Relaxed point defects in Cu2CrSe4 (P-42m)

Each is one defect in a periodic cell, named by the atoms that it adds and removes. Nearby atoms may have rearranged, and its site needn't be the most stable one. Unless it was free, the lattice is the bulk crystal's, which may come from another functional.

One Cu vacancy (Cr8Cu15Se32, charge -1), relaxed in HSE06:
55
Lattice="0 0 -10.8191 0 10.7401 -5.4095 10.7401 0 -5.4095" pbc="T T T"
Se 9.5 9.505 -20.219
Se 6.62 9.499 -17.652
Se 9.509 6.606 -17.616
Cu 10.72 2.673 -16.22
Cr 5.37 5.373 -16.225
Cu 8.053 5.378 -16.212
Cu 5.371 8.069 -16.232
Cu 8.057 10.734 -16.233
Se 4.008 9.562 -15.02
Se 4.135 4.136 -14.833
Se 9.509 4.141 -14.824
Se 6.584 6.607 -14.821
Se 9.524 9.519 -14.83
Se 9.526 1.222 -12.22
Se 1.221 4.133 -12.206
Se 6.601 4.144 -12.231
Se 4.135 6.603 -12.222
Se 9.52 6.616 -12.221
Se 1.24 9.515 -12.222
Se 6.593 9.517 -12.22
Se 4.069 1.189 -12.124
Cr 0.019 0.005 -10.805
Cr 5.358 0 -10.841
Cu 5.381 2.67 -10.84
Cr -0.001 5.369 -10.811
Cu 2.684 5.365 -10.821
Cr 5.37 5.366 -10.829
Cu 8.055 5.377 -10.835
Cu 0.012 8.058 -10.817
Cu 5.359 8.055 -10.822
Cu 10.738 8.074 -10.818
Cu 8.057 10.735 -10.818
Se 1.308 1.197 -9.527
Se 6.6 1.223 -9.41
Se 4.145 4.124 -9.444
Se 9.505 4.142 -9.437
Se 1.234 6.597 -9.414
Se 6.595 6.597 -9.428
Se 4.134 9.511 -9.422
Se 4.142 1.231 -6.82
Se 9.507 1.226 -6.826
Se 1.234 4.141 -6.814
Se 6.61 4.141 -6.796
Se 4.147 6.601 -6.807
Se 1.359 9.569 -6.636
Cr 0.01 0.003 -5.407
Cu 2.688 0.006 -5.41
Cr 5.366 -0.001 -5.413
Cu 0.006 2.685 -5.411
Cu 5.363 2.682 -5.41
Cr 0.002 5.378 -5.417
Cu 2.685 5.369 -5.412
Se 1.233 1.23 -4.001
Se 6.585 1.216 -4.008
Se 1.226 6.6 -4.017

Cr in place of one Cu atom (Cr9Cu15Se32, charge +1, atomic moments summing to 1.9 μB), relaxed in r2SCAN+rVV10:
56
Lattice="0 0 -10.8191 0 10.7401 -5.4095 10.7401 0 -5.4095" pbc="T T T"
Se 9.493 6.64 -17.617
Se 6.716 9.469 -17.608
Cu 5.339 8.056 -16.272
Cu 8.062 5.388 -16.218
Cr 2.707 10.728 -16.225
Se 4.111 4.132 -14.847
Se 9.488 4.098 -14.843
Se 6.608 6.65 -14.846
Se 4.123 9.493 -14.823
Se 9.53 9.483 -14.835
Se 4.115 1.23 -12.213
Se 9.551 1.269 -12.24
Se 1.252 4.117 -12.248
Se 6.616 4.097 -12.194
Se 4.096 6.595 -12.211
Se 9.498 6.635 -12.221
Se 1.293 9.466 -12.218
Se 6.543 9.474 -12.246
Cr 5.51 0 -10.81
Cu 8.156 0.035 -10.819
Cu 0.027 2.689 -10.845
Cu 5.339 2.689 -10.781
Cu 2.679 5.325 -10.81
Cr 0.004 5.368 -10.825
Cr 5.365 5.364 -10.803
Cu 8.062 5.378 -10.819
Cu 0.039 8.048 -10.814
Cu 5.323 8.045 -10.815
Cu 2.682 10.737 -10.813
Cr 5.318 10.735 -10.813
Cu 7.942 10.724 -10.848
Cr 10.577 10.736 -10.842
Se 9.368 9.427 -9.475
Se 1.245 1.209 -9.433
Se 6.702 1.284 -9.416
Se 4.112 4.11 -9.385
Se 9.484 4.098 -9.444
Se 1.265 6.599 -9.412
Se 6.621 6.637 -9.427
Se 4.075 9.461 -9.416
Se 4.125 6.617 -6.852
Se 4.09 1.285 -6.791
Se 9.378 1.31 -6.801
Se 1.286 4.133 -6.805
Se 6.643 4.112 -6.8
Se 1.258 9.522 -6.822
Cr 0.047 0.002 -5.415
Cu 0.045 2.692 -5.412
Cu 5.376 2.687 -5.399
Cr 0.007 5.371 -5.409
Cu 2.688 5.41 -5.41
Cr 5.373 5.375 -5.426
Cu 0.028 8.05 -5.407
Se 6.576 1.233 -3.987
Se 1.28 1.266 -4.004
Se 1.249 6.627 -3.986

Cr in place of one Cu atom (Cr9Cu15Se32, charge -1, atomic moments summing to 1.9 μB), relaxed in r2SCAN+rVV10:
56
Lattice="0 0 -10.8191 0 10.7401 -5.4095 10.7401 0 -5.4095" pbc="T T T"
Se 9.397 9.432 -20.268
Se 9.478 6.653 -17.627
Se 6.715 9.478 -17.636
Cu 10.7 2.693 -16.268
Cu 5.387 8.055 -16.281
Cu 8.057 5.397 -16.215
Se 4.122 9.486 -14.857
Se 4.098 4.121 -14.845
Se 9.475 4.112 -14.83
Se 6.612 6.645 -14.827
Se 9.532 9.483 -14.83
Se 4.133 1.255 -12.195
Se 9.538 1.266 -12.237
Se 1.247 4.11 -12.249
Se 6.619 4.098 -12.212
Se 4.092 6.606 -12.215
Se 9.5 6.635 -12.228
Se 1.279 9.475 -12.229
Se 6.557 9.472 -12.236
Cr 2.684 0.016 -10.812
Cr 5.508 0.003 -10.816
Cu 8.15 0.013 -10.823
Cu 5.387 2.692 -10.758
Cu 2.682 5.324 -10.817
Cr 0.002 5.377 -10.828
Cr 5.37 5.369 -10.814
Cu 8.061 5.365 -10.838
Cu 5.329 8.05 -10.814
Cu 0.034 8.064 -10.817
Cu 2.679 10.733 -10.817
Cr 5.321 10.73 -10.815
Cu 7.955 10.713 -10.829
Cr 10.6 10.733 -10.833
Se 1.221 1.243 -9.434
Se 6.716 1.268 -9.404
Se 4.119 4.122 -9.387
Se 9.47 4.101 -9.43
Se 1.276 6.612 -9.415
Se 6.64 6.634 -9.437
Se 4.074 9.46 -9.417
Se 4.091 1.274 -6.804
Se 9.385 1.275 -6.814
Se 1.282 4.122 -6.807
Se 6.651 4.106 -6.789
Se 4.124 6.621 -6.844
Se 1.261 9.507 -6.808
Cr 0.041 0.005 -5.415
Cu 0.021 2.682 -5.407
Cu 5.361 2.673 -5.404
Cr 0.005 5.369 -5.404
Cu 2.687 5.409 -5.411
Cr 5.371 5.371 -5.417
Cu 0.024 8.044 -5.398
Se 6.577 1.232 -3.994
Se 1.274 1.268 -4.006
Se 1.255 6.619 -3.973

Cr in place of one Cu atom (Cr9Cu15Se32, atomic moments summing to 0.8 μB), relaxed in r2SCAN+rVV10:
56
Lattice="0 0 -10.8191 0 10.7401 -5.4095 10.7401 0 -5.4095" pbc="T T T"
Se 9.402 9.439 -20.268
Se 9.485 6.644 -17.62
Se 6.693 9.479 -17.626
Cu 10.704 2.704 -16.263
Cu 5.353 8.049 -16.277
Cu 8.056 5.398 -16.213
Se 4.107 4.124 -14.839
Se 9.482 4.118 -14.835
Se 6.604 6.655 -14.835
Se 4.102 9.496 -14.846
Se 9.523 9.48 -14.826
Se 4.115 1.253 -12.194
Se 9.525 1.259 -12.235
Se 1.243 4.112 -12.239
Se 6.618 4.099 -12.197
Se 4.095 6.608 -12.216
Se 9.51 6.639 -12.223
Se 1.277 9.473 -12.223
Se 6.556 9.483 -12.237
Cr 2.676 0.018 -10.811
Cr 5.485 0.004 -10.811
Cu 8.137 0.007 -10.817
Cu 5.367 2.703 -10.758
Cu 2.681 5.329 -10.815
Cr 0.003 5.375 -10.825
Cr 5.367 5.374 -10.809
Cu 8.057 5.389 -10.838
Cu 0.022 8.052 -10.816
Cu 5.324 8.052 -10.822
Cu 7.959 10.718 -10.829
Cr 10.61 10.735 -10.83
Se 1.228 1.244 -9.431
Se 6.697 1.268 -9.407
Se 4.116 4.129 -9.384
Se 9.467 4.108 -9.445
Se 1.268 6.613 -9.422
Se 6.631 6.651 -9.439
Se 4.074 9.466 -9.42
Se 4.089 1.285 -6.799
Se 9.395 1.274 -6.811
Se 1.278 4.117 -6.798
Se 6.649 4.11 -6.785
Se 4.122 6.614 -6.844
Se 1.266 9.509 -6.805
Cr 0.033 0.002 -5.413
Cu 2.675 0 -5.406
Cr 5.321 -0.001 -5.405
Cu 0.008 2.688 -5.411
Cu 5.365 2.688 -5.4
Cr 0.007 5.369 -5.406
Cu 2.689 5.399 -5.407
Cr 5.37 5.374 -5.416
Cu 0.023 8.039 -5.393
Se 6.579 1.235 -3.991
Se 1.264 1.268 -4.006
Se 1.251 6.617 -3.982

Cr in place of one Cu atom (Cr9Cu15Se32, charge +1, atomic moments summing to 1.4 μB), relaxed in HSE06:
56
Lattice="0 0 -10.8191 0 10.7401 -5.4095 10.7401 0 -5.4095" pbc="T T T"
Se 9.367 9.446 -20.27
Se 9.525 6.615 -17.62
Se 6.742 9.479 -17.612
Cu 5.355 8.052 -16.268
Cr 5.376 5.377 -16.234
Cu 8.059 5.379 -16.227
Cr 2.677 10.732 -16.246
Se 9.514 4.122 -14.851
Se 4.142 4.167 -14.823
Se 6.591 6.622 -14.842
Se 4.164 9.536 -14.831
Se 9.577 9.506 -14.833
Se 9.613 1.222 -12.261
Se 6.491 9.521 -12.258
Se 4.197 1.203 -12.221
Se 6.587 4.146 -12.211
Se 1.229 4.156 -12.244
Se 4.15 6.582 -12.221
Se 9.531 6.589 -12.229
Se 1.271 9.51 -12.232
Cu 0.014 2.69 -10.853
Cr 5.563 -0.001 -10.809
Cu 8.191 0.041 -10.821
Cu 5.384 2.69 -10.784
Cr 0.003 5.366 -10.825
Cu 2.684 5.361 -10.821
Cr 5.361 5.361 -10.806
Cu 8.054 5.383 -10.82
Cu 0.057 8.047 -10.821
Cu 5.347 8.048 -10.802
Cr 0.055 10.731 -10.824
Cu 7.91 10.725 -10.839
Cr 10.539 10.735 -10.832
Se 1.191 1.182 -9.422
Se 6.724 1.268 -9.396
Se 4.133 4.132 -9.412
Se 9.517 4.134 -9.431
Se 1.225 6.568 -9.394
Se 6.575 6.582 -9.389
Se 4.114 9.505 -9.4
Se 4.11 1.242 -6.816
Se 9.372 1.281 -6.806
Se 6.605 4.136 -6.798
Se 1.233 4.161 -6.822
Se 4.157 6.584 -6.844
Se 1.171 9.546 -6.844
Cu 2.681 0.011 -5.392
Cr 5.309 0.003 -5.405
Cu 0.039 2.686 -5.407
Cu 5.339 2.691 -5.405
Cr 0.007 5.369 -5.409
Cu 2.688 5.388 -5.415
Cu 0.006 8.042 -5.403
Se 1.229 1.217 -3.968
Se 6.522 1.212 -3.986
Se 1.217 6.59 -3.99

Cr in place of one Cu atom (Cr9Cu15Se32, atomic moments summing to 0.7 μB), relaxed in HSE06:
56
Lattice="0 0 -10.8191 0 10.7401 -5.4095 10.7401 0 -5.4095" pbc="T T T"
Se 9.358 9.435 -20.279
Se 9.509 6.61 -17.616
Se 6.731 9.464 -17.613
Cu 10.732 2.696 -16.252
Cu 5.35 8.05 -16.257
Cu 8.055 5.383 -16.206
Se 9.52 4.138 -14.831
Se 4.131 4.16 -14.831
Se 6.578 6.618 -14.827
Se 4.158 9.547 -14.831
Se 9.589 9.515 -14.808
Se 6.499 9.523 -12.251
Se 4.182 1.205 -12.225
Se 9.58 1.222 -12.248
Se 1.219 4.138 -12.239
Se 6.584 4.13 -12.21
Se 4.123 6.579 -12.218
Se 9.532 6.607 -12.225
Se 1.262 9.498 -12.227
Cr 2.675 0.036 -10.81
Cr 5.565 0.003 -10.815
Cu 8.191 0.002 -10.813
Cu 5.362 2.695 -10.778
Cu 2.683 5.33 -10.818
Cr 0.004 5.371 -10.824
Cr 5.366 5.372 -10.814
Cu 8.055 5.377 -10.841
Cu 0.027 8.051 -10.82
Cu 5.326 8.052 -10.823
Cu 7.903 10.734 -10.829
Cr 10.528 10.737 -10.826
Se 1.161 1.191 -9.396
Se 6.731 1.276 -9.419
Se 4.147 4.148 -9.391
Se 9.501 4.133 -9.443
Se 1.239 6.581 -9.421
Se 6.601 6.616 -9.439
Se 4.094 9.495 -9.416
Se 4.105 1.261 -6.804
Se 9.364 1.287 -6.8
Se 6.612 4.137 -6.785
Se 1.247 4.154 -6.807
Se 4.149 6.594 -6.834
Se 1.208 9.558 -6.815
Cr 0.055 0.001 -5.414
Cu 2.678 0.005 -5.41
Cr 5.3 0.003 -5.405
Cu 0.015 2.689 -5.419
Cu 5.353 2.691 -5.398
Cr 0.005 5.371 -5.409
Cu 2.686 5.398 -5.409
Cr 5.368 5.375 -5.411
Cu 0.022 8.044 -5.4
Se 1.248 1.247 -4.008
Se 6.516 1.208 -3.975
Se 1.22 6.595 -3.988

Cr in place of one Cu atom (Cr9Cu15Se32, charge -1, atomic moments summing to 1.8 μB), relaxed in HSE06:
56
Lattice="0 0 -10.8191 0 10.7401 -5.4095 10.7401 0 -5.4095" pbc="T T T"
Se 9.512 6.605 -17.613
Se 6.744 9.443 -17.604
Cr 5.372 5.375 -16.226
Cu 8.059 5.377 -16.206
Cu 5.348 8.05 -16.246
Cr 5.576 10.738 -16.23
Cu 8.199 10.737 -16.22
Se 4.11 4.148 -14.8
Se 9.522 4.138 -14.828
Se 6.603 6.632 -14.796
Se 9.598 9.512 -14.805
Se 4.158 9.552 -14.836
Se 6.498 9.522 -12.258
Se 4.199 1.193 -12.243
Se 9.585 1.217 -12.246
Se 1.226 4.132 -12.236
Se 6.602 4.112 -12.248
Se 4.109 6.585 -12.25
Se 9.53 6.601 -12.234
Se 1.267 9.492 -12.225
Cr 2.684 0.048 -10.815
Cu 0.014 2.693 -10.826
Cu 5.359 2.688 -10.794
Cu 2.689 5.318 -10.815
Cr 0.008 5.367 -10.822
Cr 5.37 5.366 -10.818
Cu 8.056 5.373 -10.849
Cu 0.034 8.044 -10.817
Cu 5.331 8.048 -10.833
Cr 0.059 10.738 -10.823
Cu 7.899 10.737 -10.836
Cr 10.529 10.735 -10.825
Se 9.5 4.13 -9.451
Se 9.35 9.424 -9.476
Se 1.158 1.175 -9.384
Se 6.738 1.285 -9.429
Se 4.141 4.121 -9.364
Se 1.252 6.573 -9.422
Se 6.619 6.627 -9.415
Se 4.097 9.484 -9.426
Se 4.143 6.614 -6.863
Se 4.106 1.266 -6.804
Se 9.366 1.3 -6.788
Se 6.629 4.116 -6.811
Se 1.26 4.161 -6.807
Se 1.212 9.562 -6.814
Cu 2.683 0.001 -5.415
Cr 5.301 0.001 -5.409
Cu 0.025 2.691 -5.425
Cu 5.35 2.69 -5.393
Cr 0.006 5.37 -5.413
Cu 2.688 5.413 -5.408
Cu 0.024 8.042 -5.415
Se 1.259 1.248 -4.016
Se 6.513 1.204 -3.976
Se 1.216 6.601 -3.991

One Cr vacancy (Cr7Cu16Se32, charge -6), loosely relaxed in r2SCAN+rVV10:
55
Lattice="0 0 -10.8191 0 10.7401 -5.4095 10.7401 0 -5.4095" pbc="T T T"
Se 9.447 6.664 -17.607
Se 6.662 9.445 -17.607
Cu 10.706 2.353 -16.268
Cu 2.338 10.706 -16.266
Cr 5.371 5.373 -16.191
Cu 10.734 8.084 -16.225
Cu 8.089 10.728 -16.232
Cu 8.07 5.386 -16.146
Cu 5.383 8.072 -16.142
Se 9.565 4.031 -14.895
Se 4.031 9.57 -14.892
Se 4.102 4.1 -14.777
Se 6.633 6.634 -14.761
Se 9.522 9.519 -14.774
Se 9.519 1.212 -12.278
Se 6.637 4.106 -12.269
Se 4.106 6.643 -12.265
Se 1.225 9.507 -12.269
Se 4.035 1.182 -12.14
Se 1.186 4.041 -12.148
Se 9.569 6.709 -12.147
Se 6.713 9.569 -12.15
Cu 5.388 2.674 -10.867
Cu 2.675 5.387 -10.868
Cr 5.379 5.379 -10.852
Cu 8.074 5.354 -10.879
Cu 5.361 8.076 -10.877
Cr 5.406 0.002 -10.815
Cu 10.73 2.646 -10.833
Cr 0.001 5.403 -10.817
Cu 10.733 8.437 -10.826
Cr 0.002 10.736 -10.822
Cu 2.652 10.724 -10.823
Cu 8.436 10.73 -10.83
Se 4.1 4.099 -9.484
Se 6.664 6.661 -9.488
Se 6.67 1.281 -9.428
Se 9.458 4.071 -9.441
Se 1.28 6.66 -9.423
Se 4.083 9.459 -9.433
Se 1.526 1.53 -9.346
Se 9.15 9.149 -9.295
Se 9.122 1.584 -6.964
Se 1.587 9.115 -6.961
Se 4.065 1.288 -6.804
Se 1.291 4.067 -6.807
Se 6.674 4.084 -6.726
Se 4.079 6.678 -6.722
Cr 5.337 0.009 -5.414
Cu 5.343 2.674 -5.359
Cr 0.007 5.329 -5.416
Cu 2.672 5.342 -5.354
Se 6.721 1.183 -4.105
Se 1.175 6.711 -4.101
Se 1.222 1.221 -3.972

One Cr vacancy (Cr7Cu16Se32, charge -4), loosely relaxed in r2SCAN+rVV10:
55
Lattice="0 0 -10.8191 0 10.7401 -5.4095 10.7401 0 -5.4095" pbc="T T T"
Se 9.91 9.901 -20.6
Se 9.451 6.644 -17.574
Se 6.648 9.447 -17.584
Cu 2.612 10.537 -16.455
Cu 10.533 2.621 -16.419
Cr 10.737 5.364 -16.204
Cu 10.729 8.074 -16.196
Cr 5.364 10.736 -16.219
Cu 8.073 10.722 -16.197
Cr 5.362 5.363 -16.131
Cu 8.051 5.41 -16.111
Cu 5.405 8.052 -16.124
Se 4.042 9.512 -14.855
Se 9.507 4.052 -14.832
Se 9.541 9.54 -14.751
Se 4.079 4.078 -14.734
Se 6.622 6.632 -14.696
Se 4.076 1.238 -12.188
Se 9.488 1.251 -12.22
Se 1.236 4.07 -12.169
Se 6.621 4.114 -12.152
Se 4.115 6.612 -12.153
Se 9.474 6.686 -12.164
Se 1.252 9.49 -12.222
Se 6.696 9.481 -12.166
Cu 5.337 2.671 -10.78
Cu 10.737 2.685 -10.807
Cu 2.675 5.332 -10.77
Cu 8.056 5.386 -10.772
Cr 10.727 5.392 -10.801
Cu 5.397 8.052 -10.788
Cr 5.393 10.726 -10.804
Cr 5.367 5.363 -10.743
Se 0.874 0.865 -9.799
Se 6.634 1.245 -9.397
Se 4.1 4.091 -9.358
Se 9.485 4.1 -9.394
Se 1.252 6.639 -9.392
Se 6.628 6.629 -9.356
Se 4.1 9.475 -9.41
Se 8.94 1.804 -7.171
Se 1.807 8.928 -7.188
Se 4.121 1.262 -6.786
Se 1.262 4.119 -6.782
Se 6.661 4.089 -6.681
Se 4.085 6.655 -6.687
Cu 8.135 0.209 -5.594
Cu 0.209 8.135 -5.616
Cr 0.012 0.011 -5.398
Cu 2.686 0 -5.399
Cu 5.335 2.669 -5.318
Cu 2.669 5.334 -5.315
Se 1.244 1.244 -3.972
Se 6.68 1.216 -4.01
Se 1.214 6.686 -4.015

One Cr vacancy (Cr7Cu16Se32, charge -2), relaxed in r2SCAN+rVV10:
55
Lattice="0 0 -10.8191 0 10.7401 -5.4095 10.7401 0 -5.4095" pbc="T T T"
Se 9.875 9.875 -20.059
Se 9.513 6.577 -17.652
Se 6.571 9.514 -17.644
Cu 8.063 5.33 -16.261
Cr 10.737 5.282 -16.24
Cu 10.729 8.007 -16.226
Cu 5.328 8.064 -16.247
Cu 8.01 10.722 -16.219
Se 9.451 3.971 -14.917
Se 4.109 4.099 -14.892
Se 6.624 6.619 -14.886
Se 9.439 9.432 -14.873
Se 3.973 9.46 -14.904
Se 3.99 1.279 -12.167
Se 9.459 1.275 -12.159
Se 1.272 3.989 -12.182
Se 6.64 4.104 -12.187
Se 4.109 6.634 -12.196
Se 1.274 9.462 -12.168
Se 9.464 6.785 -12.127
Se 6.785 9.454 -12.137
Cu 2.521 0.024 -10.814
Cr 5.285 0.001 -10.82
Cu 0.006 2.521 -10.832
Cu 5.34 2.672 -10.812
Cu 10.731 2.733 -10.822
Cu 2.67 5.335 -10.827
Cr 5.369 5.369 -10.801
Cu 8.06 5.4 -10.8
Cr 10.737 5.464 -10.81
Cu 5.399 8.057 -10.809
Cu 2.733 10.731 -10.83
Cr 5.463 10.735 -10.823
Cu 8.238 10.731 -10.801
Se 6.572 1.22 -9.407
Se 4.106 4.111 -9.408
Se 9.511 4.17 -9.404
Se 1.219 6.561 -9.415
Se 6.613 6.617 -9.386
Se 4.169 9.509 -9.415
Se 0.86 0.875 -9.232
Se 9.894 0.871 -6.967
Se 0.889 9.89 -6.96
Se 6.631 4.098 -6.863
Se 4.095 6.635 -6.852
Se 4.174 1.213 -6.83
Se 1.213 4.177 -6.82
Cr 5.367 5.365 -5.465
Cr 0.002 0 -5.392
Cu 5.409 2.665 -5.431
Cu 2.668 5.404 -5.417
Cu 0.024 8.24 -5.4
Se 1.283 1.28 -4.062
Se 6.759 1.273 -4.067
Se 1.281 6.76 -4.057

One Cr vacancy (Cr7Cu16Se32), relaxed in r2SCAN+rVV10:
55
Lattice="0 0 -10.8191 0 10.7401 -5.4095 10.7401 0 -5.4095" pbc="T T T"
Se 9.847 9.845 -20.119
Se 9.497 6.55 -17.63
Se 6.552 9.495 -17.632
Cu 8.012 10.738 -16.255
Cu 8.063 5.324 -16.197
Cr 5.37 5.367 -16.225
Cu 5.327 8.059 -16.201
Se 9.505 3.987 -14.86
Se 9.443 9.439 -14.915
Se 3.982 9.497 -14.868
Se 6.747 1.229 -14.828
Se 4.109 4.108 -14.837
Se 6.625 6.624 -14.827
Se 1.231 6.749 -14.83
Se 3.972 1.228 -12.203
Se 9.489 1.304 -12.169
Se 1.231 3.974 -12.203
Se 6.629 4.106 -12.213
Se 4.112 6.625 -12.215
Se 9.5 6.762 -12.185
Se 1.304 9.491 -12.173
Se 6.764 9.498 -12.181
Cu 5.307 2.673 -10.856
Cu 2.678 5.307 -10.856
Cu 8.053 5.417 -10.851
Cu 5.416 8.051 -10.851
Cu 2.512 0.006 -10.813
Cr 5.285 0.001 -10.828
Cu 0.016 2.517 -10.804
Cr 0.006 5.287 -10.825
Cr 5.367 5.363 -10.82
Cr 10.738 5.457 -10.819
Cu 0.004 8.012 -10.849
Cr 5.456 10.735 -10.817
Se 1.252 6.572 -9.452
Se 6.568 1.244 -9.45
Se 4.105 4.102 -9.425
Se 9.486 4.171 -9.445
Se 6.616 6.615 -9.412
Se 4.168 9.483 -9.446
Se 0.789 0.791 -9.243
Se 0.843 9.915 -6.953
Se 9.907 0.858 -6.95
Se 4.196 1.256 -6.803
Se 6.627 4.112 -6.801
Se 1.258 4.196 -6.803
Se 4.119 6.622 -6.806
Cr 0.013 0.013 -5.405
Cu 2.743 0.023 -5.417
Cu 8.201 0.032 -5.416
Cu 0.025 2.744 -5.415
Cu 5.424 2.672 -5.363
Cu 2.676 5.425 -5.365
Cu 0.033 8.201 -5.42
Se 1.287 1.285 -4.057

One Cr vacancy (Cr7Cu16Se32, charge +2, atomic moments summing to 1.5 μB), relaxed in r2SCAN+rVV10:
55
Lattice="0 0 -10.8191 0 10.7401 -5.4095 10.7401 0 -5.4095" pbc="T T T"
Se 9.926 9.922 -20.16
Se 9.493 6.547 -17.628
Se 6.548 9.491 -17.631
Cu 10.737 2.541 -16.254
Cu 2.543 10.736 -16.252
Cu 8.059 5.325 -16.195
Cr 5.37 5.368 -16.219
Cu 5.327 8.057 -16.199
Cr 10.726 10.726 -16.239
Se 9.503 3.992 -14.863
Se 9.434 9.432 -14.919
Se 3.993 9.498 -14.864
Se 6.723 1.225 -14.805
Se 4.115 4.114 -14.821
Se 6.623 6.623 -14.817
Se 1.225 6.722 -14.804
Se 4 1.238 -12.215
Se 9.485 1.283 -12.188
Se 1.238 4.001 -12.217
Se 6.633 4.12 -12.227
Se 4.123 6.632 -12.228
Se 9.519 6.748 -12.186
Se 1.282 9.484 -12.19
Se 6.752 9.514 -12.184
Cu 5.322 2.686 -10.859
Cu 2.688 5.322 -10.861
Cu 8.055 5.42 -10.85
Cr 5.291 0.005 -10.828
Cu 7.998 0.004 -10.841
Cr 0.007 5.29 -10.828
Cr 5.371 5.37 -10.827
Cr 10.737 5.44 -10.804
Cu 0.008 7.997 -10.842
Cu 5.421 8.053 -10.85
Cr 5.441 10.734 -10.805
Se 6.557 1.253 -9.441
Se 4.114 4.113 -9.429
Se 9.468 4.161 -9.447
Se 1.255 6.556 -9.442
Se 6.615 6.613 -9.406
Se 4.161 9.465 -9.448
Se 0.851 0.852 -9.315
Se 9.892 0.839 -6.946
Se 0.834 9.897 -6.943
Se 4.187 1.259 -6.78
Se 6.618 4.121 -6.806
Se 1.261 4.186 -6.78
Se 4.122 6.615 -6.808
Cu 2.725 0.012 -5.402
Cu 8.195 0.041 -5.402
Cu 0.013 2.725 -5.401
Cu 5.425 2.68 -5.357
Cu 2.681 5.425 -5.357
Cu 0.044 8.194 -5.406
Se 1.232 1.231 -4.013

One Cr vacancy (Cr7Cu16Se32, charge -5, atomic moments summing to 0.6 μB), relaxed in r2SCAN+rVV10:
55
Lattice="0 0 -10.8191 0 10.7401 -5.4095 10.7401 0 -5.4095" pbc="T T T"
Se 9.224 9.247 -20.095
Se 9.439 6.655 -17.571
Se 6.654 9.439 -17.572
Cu 10.708 2.355 -16.254
Cu 2.335 10.705 -16.257
Cr 5.372 5.367 -16.179
Cu 8.073 5.327 -16.145
Cu 5.339 8.067 -16.149
Se 3.976 9.532 -14.88
Se 9.556 3.994 -14.847
Se 4.095 4.093 -14.751
Se 6.647 6.643 -14.78
Se 9.51 9.504 -14.787
Se 9.505 1.23 -12.257
Se 6.643 4.108 -12.276
Se 4.108 6.648 -12.263
Se 1.237 9.502 -12.254
Se 3.986 1.21 -12.187
Se 1.197 3.992 -12.182
Se 9.554 6.743 -12.201
Se 6.737 9.545 -12.208
Cu 5.337 2.679 -10.901
Cu 2.69 5.325 -10.894
Cr 5.389 5.385 -10.854
Cu 8.075 5.395 -10.905
Cu 5.409 8.075 -10.891
Cu 8.427 10.722 -10.854
Cr 5.357 0.003 -10.815
Cu 8.079 0.011 -10.799
Cu 10.722 2.651 -10.816
Cr 0.016 5.375 -10.811
Cu 0.018 8.086 -10.802
Cu 10.704 8.425 -10.832
Cu 2.664 10.718 -10.808
Se 4.123 4.115 -9.459
Se 9.432 4.1 -9.459
Se 6.68 6.664 -9.47
Se 6.624 1.308 -9.439
Se 1.33 6.64 -9.448
Se 4.12 9.443 -9.45
Se 1.442 1.446 -9.326
Se 9.203 1.519 -6.964
Se 1.492 9.2 -6.958
Se 4.081 1.296 -6.78
Se 1.306 4.075 -6.781
Se 6.645 4.09 -6.756
Se 4.084 6.651 -6.747
Cr 0.004 0.002 -5.405
Cr 5.379 0.002 -5.427
Cr 0.005 5.359 -5.421
Cu 5.358 2.671 -5.338
Cu 2.676 5.357 -5.33
Se 6.763 1.206 -4.09
Se 1.2 6.766 -4.091
Se 1.238 1.235 -3.972

One Cr vacancy (Cr7Cu16Se32, charge -3, atomic moments summing to 0.4 μB), relaxed in r2SCAN+rVV10:
55
Lattice="0 0 -10.8191 0 10.7401 -5.4095 10.7401 0 -5.4095" pbc="T T T"
Se 9.886 9.89 -20.495
Se 9.453 6.63 -17.595
Se 6.636 9.45 -17.59
Cu 10.555 2.576 -16.408
Cu 2.578 10.544 -16.376
Cr 10.734 5.341 -16.223
Cu 5.399 8.044 -16.153
Cu 10.708 8.055 -16.191
Cr 5.345 10.727 -16.216
Cu 8.06 10.696 -16.175
Cr 5.364 5.36 -16.105
Cu 8.05 5.396 -16.149
Se 9.502 4.036 -14.858
Se 4.042 9.49 -14.848
Se 4.085 4.08 -14.714
Se 6.637 6.635 -14.716
Se 9.504 9.487 -14.737
Se 4.041 1.23 -12.171
Se 9.485 1.227 -12.175
Se 1.242 4.045 -12.181
Se 6.63 4.102 -12.186
Se 4.103 6.631 -12.182
Se 9.491 6.712 -12.167
Se 1.242 9.49 -12.178
Se 6.712 9.486 -12.171
Cu 5.329 2.668 -10.814
Cu 10.728 2.682 -10.798
Cu 2.675 5.326 -10.808
Cr 5.366 5.364 -10.781
Cu 8.053 5.408 -10.814
Cr 10.731 5.397 -10.808
Cu 5.408 8.054 -10.81
Cr 0.002 10.737 -10.755
Cr 5.402 10.733 -10.811
Se 0.853 0.865 -9.679
Se 6.603 1.24 -9.412
Se 4.093 4.086 -9.382
Se 9.47 4.126 -9.425
Se 1.244 6.601 -9.416
Se 6.631 6.628 -9.369
Se 4.134 9.48 -9.422
Se 8.976 1.772 -7.125
Se 1.759 8.984 -7.11
Se 4.117 1.27 -6.779
Se 1.266 4.111 -6.776
Se 6.615 4.111 -6.719
Se 4.113 6.604 -6.718
Cu 8.168 0.191 -5.576
Cu 0.19 8.167 -5.565
Cu 2.688 0.001 -5.384
Cu 5.334 2.675 -5.318
Cu 2.674 5.331 -5.314
Se 6.698 1.218 -4.025
Se 1.249 1.254 -3.953
Se 1.215 6.683 -4.014
